Relaxed structures: Fd-3m TiW(111) [bcc (111)] on Fd-3m Pd13Te3(111)

4 cells of TiW(111) on 1 of Pd13Te3(111), with [01-1] along [10-1]; the film is strained by +0.5% and +0.5% in the plane and −0.5% along its normal. The learned potential PET-MAD placed the film on the substrate, for up to three pairs of terminations. DFT then relaxed up to 6 Å on each side of the interface, with the rest of the substrate held and the rest of the film rigid, and the same atoms of each slab alone.

The interface (52 Pd, 12 Te, 32 Ti and 32 W atoms), relaxed in r2SCAN+rVV10:
128
Lattice="9.0118 0 0 -4.5059 7.8044 0 0 0 40.96" pbc="T T F"
Pd 4.512 2.607 6.648
Pd 0.006 2.636 6.654
Pd -2.228 6.501 6.656
Pd 2.244 6.498 6.653
Te -2.241 3.914 7.136
Te 2.255 3.911 7.139
Te 0.009 7.799 7.135
Pd 0.005 0.01 7.426
Pd 2.339 1.351 7.991
Pd 6.684 1.353 7.996
Pd 4.511 5.118 7.995
Pd 0.005 5.207 8.165
Pd 0.005 2.393 9.257
Pd 4.508 2.605 9.328
Pd -2.43 6.61 9.259
Pd 2.438 6.613 9.259
Pd -2.158 3.956 9.813
Pd 2.164 3.959 9.815
Pd 0.003 7.702 9.813
Te 0.004 0 10.04
Pd 2.267 1.31 10.911
Pd 6.749 1.312 10.912
Te 0.001 5.203 10.902
Pd 4.508 5.191 10.914
Te 4.506 2.602 11.841
Pd 0 2.734 11.934
Pd -2.138 6.437 11.934
Pd 2.138 6.437 11.934
Pd 0 0 12.529
Pd 4.506 0.218 12.683
Pd 2.442 3.793 12.683
Pd 6.57 3.793 12.683
Pd 0 5.203 13.68
Pd 2.138 1.234 13.774
Pd 6.874 1.234 13.774
Pd 4.506 5.336 13.774
Te 0 2.602 14.6
Pd 4.506 2.602 14.6
Te -2.253 6.504 14.6
Te 2.253 6.504 14.6
Pd -2.132 3.978 15.411
Pd 2.148 3.962 15.399
Pd -0.005 7.659 15.412
Pd 9.003 0.005 15.466
Pd 2.416 1.386 16.515
Pd 6.591 1.397 16.496
Pd 4.51 5.019 16.515
Pd 0.02 5.187 16.663
Pd -0.01 2.483 17.337
Te 4.508 2.6 17.299
Pd -2.332 6.547 17.321
Pd 2.343 6.569 17.337
Te -4.492 7.79 18.134
Pd 2.315 3.864 18.246
Pd 4.501 0.083 18.255
Pd 6.687 3.86 18.254
Te -0.009 5.207 19.181
Pd 6.812 1.266 19.334
Pd 2.207 1.286 19.351
Pd 4.497 5.241 19.352
Pd 4.517 2.589 20.16
Pd -0.003 2.67 20.25
Pd -2.208 6.475 20.252
Pd 2.193 6.465 20.251
Ti 4.51 0.036 20.839
Ti 2.295 3.873 20.836
Ti 6.723 3.875 20.839
Ti 4.505 7.802 20.848
Ti 2.243 1.296 21.958
Ti 6.76 1.296 21.956
Ti -0.009 5.203 21.971
Ti 4.5 5.208 21.959
W -0.012 2.608 22.886
W 4.495 2.603 22.853
W -2.265 6.506 22.892
W 2.237 6.504 22.886
W 4.498 0.007 23.676
W 2.253 3.897 23.673
W 6.744 3.898 23.676
W 4.499 7.803 23.679
Ti 2.248 1.299 24.662
Ti 6.752 1.3 24.665
Ti -0.008 5.202 24.672
Ti 4.501 5.2 24.662
Ti -0.029 2.614 25.535
Ti 4.477 2.613 25.53
Ti -2.283 6.516 25.541
Ti 2.223 6.515 25.535
W 4.474 0.014 26.45
W 8.979 0.014 26.45
W 2.221 3.916 26.45
W 6.726 3.916 26.45
W 2.221 1.314 27.36
W 6.726 1.314 27.36
W -0.032 5.217 27.36
W 4.473 5.217 27.36
Ti -0.032 2.615 28.271
Ti 4.473 2.615 28.271
Ti -2.285 6.517 28.271
Ti 2.221 6.517 28.271
Ti 4.474 0.014 29.182
Ti 8.979 0.014 29.182
Ti 2.221 3.916 29.182
Ti 6.726 3.916 29.182
W 2.221 1.313 30.083
W 6.726 1.313 30.083
W -0.032 5.216 30.083
W 4.474 5.216 30.083
W -0.031 2.614 30.986
W 4.475 2.614 30.986
W -2.284 6.516 30.986
W 2.222 6.516 30.986
Ti 4.475 0.013 31.874
Ti 8.981 0.013 31.874
Ti 2.222 3.916 31.874
Ti 6.728 3.916 31.874
Ti 2.225 1.315 32.949
Ti 6.731 1.315 32.949
Ti -0.028 5.217 32.949
Ti 4.478 5.217 32.949
W -0.027 2.616 33.628
W 4.479 2.616 33.628
W -2.28 6.518 33.628
W 2.226 6.518 33.628
W 4.478 0.012 34.334
W 8.984 0.012 34.334
W 2.226 3.914 34.334
W 6.731 3.914 34.334

The strained slab of Fd-3m TiW(111) [bcc (111)] alone (32 Ti and 32 W atoms), relaxed in r2SCAN+rVV10:
64
Lattice="9.0118 0 0 -4.5059 7.8044 0 0 0 26.88" pbc="T T F"
Ti 4.467 0.015 6.818
Ti 8.973 0.015 6.818
Ti 2.214 3.918 6.818
Ti 6.72 3.918 6.818
Ti 2.271 1.283 7.757
Ti 6.777 1.283 7.757
Ti 0.018 5.185 7.757
Ti 4.524 5.185 7.757
W 0.032 2.575 8.484
W 4.538 2.575 8.484
W -2.221 6.478 8.484
W 2.285 6.478 8.484
W -2.234 3.883 9.396
W 2.272 3.883 9.396
W -4.487 7.786 9.396
W 0.019 7.786 9.396
Ti 2.284 1.275 10.365
Ti 6.79 1.275 10.365
Ti 0.031 5.177 10.365
Ti 4.537 5.177 10.365
Ti 0.014 2.586 11.214
Ti 4.519 2.586 11.214
Ti -2.239 6.488 11.214
Ti 2.267 6.488 11.214
W 2.248 3.898 12.149
W 6.754 3.898 12.149
W -0.005 7.8 12.149
W 4.501 7.8 12.149
W 2.248 1.296 13.059
W 6.754 1.296 13.059
W -0.005 5.198 13.059
W 4.501 5.198 13.059
Ti -0.005 2.597 13.97
Ti 4.501 2.597 13.97
Ti -2.258 6.499 13.97
Ti 2.248 6.499 13.97
Ti 2.248 3.898 14.881
Ti 6.754 3.898 14.881
Ti -0.005 7.8 14.881
Ti 4.501 7.8 14.881
W 2.248 1.295 15.783
W 6.754 1.295 15.783
W -0.005 5.197 15.783
W 4.501 5.197 15.783
W -0.004 2.596 16.685
W 4.502 2.596 16.685
W -2.257 6.498 16.685
W 2.249 6.498 16.685
Ti 2.249 3.898 17.573
Ti 6.755 3.898 17.573
Ti -0.004 7.8 17.573
Ti 4.502 7.8 17.573
Ti 2.252 1.297 18.648
Ti 6.758 1.297 18.648
Ti -0.001 5.199 18.648
Ti 4.505 5.199 18.648
W 0.001 2.598 19.327
W 4.506 2.598 19.327
W -2.252 6.5 19.327
W 2.253 6.5 19.327
W 2.253 3.896 20.033
W 6.758 3.896 20.033
W 0 7.798 20.033
W 4.505 7.798 20.033

The interface (52 Pd, 12 Te, 32 Ti and 32 W atoms), relaxed in r2SCAN+rVV10:
128
Lattice="9.0118 0 0 -4.5059 7.8044 0 0 0 40.96" pbc="T T F"
Pd 0.006 2.636 6.537
Pd 4.512 2.607 6.532
Pd -2.228 6.501 6.539
Pd 2.244 6.498 6.536
Te -2.241 3.914 7.019
Te 2.255 3.911 7.022
Te 0.009 7.799 7.019
Pd 0.005 0.01 7.309
Pd 2.339 1.351 7.874
Pd 6.684 1.353 7.879
Pd 4.511 5.118 7.878
Pd 0.005 5.207 8.049
Pd 0.005 2.393 9.14
Pd -2.43 6.61 9.143
Pd 2.438 6.613 9.143
Pd 4.508 2.605 9.211
Pd -2.158 3.956 9.696
Pd 2.164 3.959 9.698
Pd 0.003 7.702 9.696
Te 0.004 0 9.923
Pd 2.267 1.31 10.794
Pd 6.749 1.312 10.795
Te 0.001 5.203 10.786
Pd 4.508 5.191 10.797
Te 4.506 2.602 11.724
Pd 0 2.734 11.818
Pd -2.138 6.437 11.818
Pd 2.138 6.437 11.818
Pd 0 0 12.412
Pd 4.506 0.218 12.566
Pd 2.442 3.793 12.566
Pd 6.57 3.793 12.566
Pd 0 5.203 13.563
Pd 2.138 1.234 13.657
Pd 6.874 1.234 13.657
Pd 4.506 5.336 13.657
Te 0 2.602 14.483
Pd 4.506 2.602 14.483
Te -2.253 6.504 14.483
Te 2.253 6.504 14.483
Pd -2.136 3.978 15.298
Pd 2.152 3.96 15.293
Pd -0.004 7.665 15.3
Pd 9.007 0.004 15.354
Pd 2.424 1.394 16.402
Pd 6.592 1.403 16.379
Pd 4.507 5.013 16.403
Pd 0.015 5.193 16.528
Pd -0.003 2.488 17.191
Te 4.514 2.601 17.191
Pd -2.344 6.555 17.179
Pd 2.343 6.575 17.189
Te -4.502 7.802 18.033
Pd 4.492 0.065 18.155
Pd 2.305 3.884 18.151
Pd 6.707 3.877 18.153
Te -0.003 5.213 19.054
Pd 2.183 1.286 19.215
Pd 6.817 1.265 19.2
Pd 4.507 5.276 19.217
Pd 4.51 2.603 19.991
Pd -0.011 2.701 20.108
Pd -2.175 6.474 20.108
Pd 2.177 6.461 20.109
Ti 4.515 0.063 20.749
Ti 2.301 3.877 20.748
Ti 6.708 3.882 20.747
Ti 0.004 0.007 20.751
W 2.246 1.308 21.9
W 6.764 1.308 21.894
W -0.006 5.214 21.875
W 4.499 5.218 21.901
W 0.004 2.603 22.747
W 4.51 2.607 22.718
W 2.261 6.513 22.747
W -2.25 6.51 22.753
Ti 0.008 0.004 23.568
Ti 4.519 0.012 23.571
Ti -2.25 3.897 23.571
Ti 2.272 3.899 23.572
Ti 2.246 1.312 24.556
Ti 6.755 1.312 24.558
Ti -0.007 5.216 24.559
Ti 4.5 5.217 24.557
W 4.504 2.611 25.45
W -2.255 6.514 25.445
W -0.003 2.614 25.451
W 2.248 6.514 25.451
W 0.008 0.005 26.349
W 4.513 0.005 26.349
W -2.245 3.907 26.349
W 2.261 3.907 26.349
Ti 2.261 1.306 27.259
Ti 6.766 1.306 27.259
Ti 0.008 5.208 27.259
Ti 4.513 5.208 27.259
Ti 0.008 2.606 28.17
Ti 4.513 2.606 28.17
Ti -2.245 6.508 28.17
Ti 2.261 6.508 28.17
W 0.008 0.005 29.081
W 4.513 0.005 29.081
W -2.245 3.907 29.081
W 2.261 3.907 29.081
W 2.261 1.305 29.987
W 6.767 1.305 29.987
W 0.008 5.207 29.987
W 4.514 5.207 29.987
Ti 0.008 2.606 30.874
Ti 4.514 2.606 30.874
Ti -2.245 6.508 30.874
Ti 2.261 6.508 30.874
Ti 0.008 0.005 31.813
Ti 4.513 0.005 31.813
Ti -2.245 3.907 31.813
Ti 2.26 3.907 31.813
W 2.266 1.306 32.782
W 6.772 1.306 32.782
W 0.013 5.208 32.782
W 4.519 5.208 32.782
W 0.016 2.607 33.471
W 4.522 2.607 33.471
W -2.237 6.509 33.471
W 2.269 6.509 33.471
Ti 0.011 0.007 34.462
Ti 4.517 0.007 34.462
Ti -2.242 3.909 34.462
Ti 2.264 3.909 34.462

The strained slab of Fd-3m TiW(111) [bcc (111)] alone (32 Ti and 32 W atoms), relaxed in r2SCAN+rVV10:
64
Lattice="9.0118 0 0 -4.5059 7.8044 0 0 0 26.88" pbc="T T F"
Ti -0.001 0.013 6.696
Ti 4.505 0.013 6.696
Ti -2.254 3.916 6.696
Ti 2.252 3.916 6.696
W 2.24 1.32 7.692
W 6.746 1.32 7.692
W -0.013 5.222 7.692
W 4.493 5.222 7.692
W 0.005 2.609 8.373
W 4.511 2.609 8.373
W -2.248 6.511 8.373
W 2.258 6.511 8.373
Ti 0.009 0.005 9.324
Ti 4.515 0.005 9.324
Ti -2.244 3.907 9.324
Ti 2.262 3.907 9.324
Ti 2.246 1.315 10.256
Ti 6.752 1.315 10.256
Ti -0.007 5.217 10.256
Ti 4.499 5.217 10.256
W -0.003 2.614 11.156
W 4.503 2.614 11.156
W -2.256 6.516 11.156
W 2.25 6.516 11.156
W 0.004 0.008 12.074
W 4.509 0.008 12.074
W -2.249 3.911 12.074
W 2.257 3.911 12.074
Ti 2.257 1.309 12.985
Ti 6.762 1.309 12.985
Ti 0.004 5.211 12.985
Ti 4.509 5.211 12.985
Ti 0.004 2.61 13.896
Ti 4.509 2.61 13.896
Ti -2.249 6.512 13.896
Ti 2.257 6.512 13.896
W 0.004 0.008 14.806
W 4.509 0.008 14.806
W -2.249 3.911 14.806
W 2.257 3.911 14.806
W 2.257 1.308 15.712
W 6.763 1.308 15.712
W 0.004 5.211 15.712
W 4.51 5.211 15.712
Ti 0.004 2.61 16.599
Ti 4.51 2.61 16.599
Ti -2.249 6.512 16.599
Ti 2.257 6.512 16.599
Ti 0.004 0.008 17.539
Ti 4.509 0.008 17.539
Ti -2.249 3.911 17.539
Ti 2.256 3.911 17.539
W 2.262 1.31 18.508
W 6.768 1.31 18.508
W 0.009 5.212 18.508
W 4.515 5.212 18.508
W 0.012 2.611 19.197
W 4.518 2.611 19.197
W -2.241 6.513 19.197
W 2.265 6.513 19.197
Ti 0.007 0.011 20.187
Ti 4.513 0.011 20.187
Ti -2.246 3.913 20.187
Ti 2.26 3.913 20.187

The interface (52 Pd, 12 Te, 32 Ti and 32 W atoms), relaxed in r2SCAN+rVV10:
128
Lattice="9.0118 0 0 -4.5059 7.8044 0 0 0 40.96" pbc="T T F"
Pd 0.006 2.636 6.596
Pd 4.512 2.607 6.591
Pd -2.228 6.501 6.598
Pd 2.244 6.498 6.596
Te -2.241 3.914 7.078
Te 2.255 3.911 7.082
Te 0.009 7.799 7.078
Pd 0.005 0.01 7.369
Pd 2.339 1.351 7.934
Pd 6.684 1.353 7.938
Pd 4.511 5.118 7.937
Pd 0.005 5.207 8.108
Pd 0.005 2.393 9.199
Pd -2.43 6.61 9.202
Pd 2.438 6.613 9.202
Pd 4.508 2.605 9.271
Pd -2.158 3.956 9.756
Pd 2.164 3.959 9.758
Pd 0.003 7.702 9.755
Te 0.004 0 9.983
Te 0.001 5.203 10.845
Pd 2.267 1.31 10.854
Pd 6.749 1.312 10.855
Pd 4.508 5.191 10.856
Te 4.506 2.602 11.783
Pd 0 2.734 11.877
Pd -2.138 6.437 11.877
Pd 2.138 6.437 11.877
Pd 0 0 12.471
Pd 4.506 0.218 12.626
Pd 2.442 3.793 12.626
Pd 6.57 3.793 12.626
Pd 0 5.203 13.623
Pd 2.138 1.234 13.717
Pd 6.874 1.234 13.717
Pd 4.506 5.336 13.717
Te 0 2.602 14.543
Pd 4.506 2.602 14.543
Te -2.253 6.504 14.543
Te 2.253 6.504 14.543
Pd 9.003 0.004 15.443
Pd -2.15 3.97 15.375
Pd 2.155 3.955 15.373
Pd -0.004 7.681 15.374
Pd 2.444 1.407 16.435
Pd 6.577 1.409 16.418
Pd 4.498 4.976 16.435
Pd 0.004 5.201 16.518
Pd 0.004 2.485 17.235
Pd -2.38 6.562 17.229
Pd 2.348 6.567 17.235
Te 4.521 2.587 17.314
Te 8.987 0.012 18.161
Pd 4.468 0.012 18.284
Pd 2.278 3.896 18.288
Pd 6.734 3.9 18.284
Te 0 5.194 19.026
Pd 6.828 1.238 19.194
Pd 2.129 1.258 19.207
Pd 4.501 5.325 19.206
Pd 4.49 2.604 20.054
Pd -0.026 2.663 20.195
Pd -2.179 6.465 20.177
Pd 2.189 6.466 20.195
W 4.511 7.792 20.947
W 4.504 0.06 21.003
W 2.276 3.873 20.998
W 6.693 3.872 21.003
W 2.24 1.291 21.873
W 6.761 1.293 21.867
W -0.007 5.198 21.852
W 4.496 5.206 21.872
Ti 0.003 2.59 22.739
Ti 4.506 2.592 22.717
Ti -2.245 6.49 22.737
Ti 2.256 6.492 22.739
Ti 4.503 0.011 23.623
Ti 2.259 3.888 23.621
Ti 6.739 3.887 23.623
Ti 4.506 7.795 23.612
W -0.008 5.198 24.547
W 2.238 1.295 24.561
W 6.75 1.297 24.556
W 4.494 5.205 24.561
W 4.493 2.599 25.436
W -2.266 6.501 25.445
W -0.013 2.596 25.45
W 2.243 6.502 25.45
Ti 4.488 0 26.364
Ti 8.994 0 26.364
Ti 2.235 3.902 26.364
Ti 6.741 3.902 26.364
Ti 2.235 1.301 27.275
Ti 6.741 1.301 27.275
Ti -0.018 5.203 27.275
Ti 4.488 5.203 27.275
W -0.018 2.601 28.186
W 4.488 2.601 28.186
W -2.271 6.504 28.186
W 2.235 6.504 28.186
W 4.488 0 29.096
W 8.994 0 29.096
W 2.235 3.902 29.096
W 6.741 3.902 29.096
Ti 2.235 1.3 29.991
Ti 6.74 1.3 29.991
Ti -0.018 5.203 29.991
Ti 4.488 5.203 29.991
Ti -0.018 2.6 30.894
Ti 4.487 2.6 30.894
Ti -2.271 6.502 30.894
Ti 2.235 6.502 30.894
W 2.235 3.901 31.834
W 6.741 3.901 31.834
W -0.018 7.803 31.834
W 4.488 7.803 31.834
W 2.237 1.305 32.788
W 6.743 1.305 32.788
W -0.016 5.207 32.788
W 4.49 5.207 32.788
Ti -0.015 2.602 33.534
Ti 4.491 2.602 33.534
Ti -2.268 6.504 33.534
Ti 2.238 6.504 33.534
Ti 2.236 3.897 34.397
Ti 6.742 3.897 34.397
Ti -0.017 7.799 34.397
Ti 4.489 7.799 34.397

The strained slab of Fd-3m TiW(111) [bcc (111)] alone (32 Ti and 32 W atoms), relaxed in r2SCAN+rVV10:
64
Lattice="9.0118 0 0 -4.5059 7.8044 0 0 0 26.88" pbc="T T F"
W 2.247 3.892 6.867
W 6.753 3.892 6.867
W -0.006 7.794 6.867
W 4.5 7.794 6.867
W 2.261 1.281 7.571
W 6.767 1.282 7.571
W 0.008 5.184 7.571
W 4.514 5.184 7.571
Ti 0.017 2.577 8.247
Ti 4.523 2.577 8.247
Ti -2.236 6.479 8.247
Ti 2.27 6.479 8.247
Ti 2.261 3.883 9.312
Ti 6.767 3.883 9.312
Ti 0.008 7.785 9.312
Ti 4.514 7.785 9.312
W 2.253 1.286 10.2
W 6.759 1.286 10.2
W 0 5.189 10.2
W 4.506 5.189 10.2
W 0 2.588 11.074
W 4.506 2.588 11.074
W -2.253 6.49 11.074
W 2.253 6.49 11.074
Ti 2.245 3.893 11.998
Ti 6.751 3.893 11.998
Ti -0.007 7.795 11.998
Ti 4.498 7.795 11.998
Ti 2.245 1.291 12.909
Ti 6.751 1.291 12.909
Ti -0.007 5.194 12.909
Ti 4.498 5.194 12.909
W -0.008 2.592 13.82
W 4.498 2.592 13.82
W -2.26 6.494 13.82
W 2.245 6.494 13.82
W 2.245 3.893 14.731
W 6.751 3.893 14.731
W -0.007 7.795 14.731
W 4.498 7.795 14.731
Ti 2.245 1.291 15.626
Ti 6.751 1.291 15.626
Ti -0.008 5.193 15.626
Ti 4.498 5.193 15.626
Ti -0.008 2.59 16.528
Ti 4.498 2.59 16.528
Ti -2.261 6.492 16.528
Ti 2.245 6.492 16.528
W 2.245 3.892 17.468
W 6.751 3.892 17.468
W -0.008 7.794 17.468
W 4.498 7.794 17.468
W 2.248 1.296 18.422
W 6.753 1.296 18.422
W -0.005 5.198 18.422
W 4.501 5.198 18.422
Ti -0.005 2.593 19.168
Ti 4.501 2.593 19.168
Ti -2.257 6.495 19.168
Ti 2.248 6.495 19.168
Ti 2.246 3.888 20.032
Ti 6.752 3.888 20.032
Ti -0.006 7.79 20.032
Ti 4.499 7.79 20.032
